Relaxed structures: Im-3m Fe(110) on R3m GeTe(11-20)

9 cells of Fe(110) on 2 of GeTe(11-20), with [1-11] along [1-100]; the film is strained by +2.5% and −2.5% in the plane and +0.0% along its normal. The learned potential PET-MAD placed the film on the substrate, for up to three pairs of terminations. DFT then relaxed up to 6 Å on each side of the interface, with the rest of the substrate held and the rest of the film rigid, and the same atoms of each slab alone.

The strained slab of Im-3m Fe(110) alone (Fe54), relaxed in r2SCAN+rVV10:
54
Lattice="-4.0385 6.0019 0 -4.6005 -6.0019 0 0 0 24" pbc="T T F"
Fe -5.047 -4.455 6.976
Fe -6.393 -2.455 6.976
Fe -3.962 -1.788 6.976
Fe -1.531 -1.121 6.976
Fe -7.739 -0.454 6.976
Fe -5.308 0.213 6.976
Fe -2.877 0.88 6.976
Fe -6.654 2.213 6.976
Fe -4.223 2.88 6.976
Fe -4.504 -3.122 8.976
Fe -2.074 -2.455 8.976
Fe -5.851 -1.121 8.976
Fe -3.42 -0.454 8.976
Fe -0.989 0.213 8.976
Fe -7.197 0.88 8.976
Fe -4.766 1.547 8.976
Fe -2.335 2.213 8.976
Fe -3.681 4.214 8.976
Fe -5.047 -4.455 10.993
Fe -6.393 -2.455 10.993
Fe -3.962 -1.788 10.993
Fe -1.531 -1.121 10.993
Fe -7.739 -0.454 10.993
Fe -5.308 0.213 10.993
Fe -2.877 0.88 10.993
Fe -6.654 2.213 10.993
Fe -4.223 2.88 10.993
Fe -4.504 -3.122 13.009
Fe -2.074 -2.455 13.009
Fe -5.851 -1.121 13.009
Fe -3.42 -0.454 13.009
Fe -0.989 0.213 13.009
Fe -7.197 0.88 13.009
Fe -4.766 1.547 13.009
Fe -2.335 2.213 13.009
Fe -3.681 4.214 13.009
Fe -5.047 -4.455 15.028
Fe -6.393 -2.455 15.028
Fe -3.962 -1.788 15.028
Fe -1.531 -1.121 15.028
Fe -7.739 -0.454 15.028
Fe -5.308 0.213 15.028
Fe -2.877 0.88 15.028
Fe -6.654 2.213 15.028
Fe -4.223 2.88 15.028
Fe -4.504 -3.122 17.046
Fe -2.074 -2.455 17.046
Fe -5.851 -1.121 17.046
Fe -3.42 -0.454 17.046
Fe -0.989 0.213 17.046
Fe -7.197 0.88 17.046
Fe -4.766 1.547 17.046
Fe -2.335 2.213 17.046
Fe -3.681 4.214 17.046
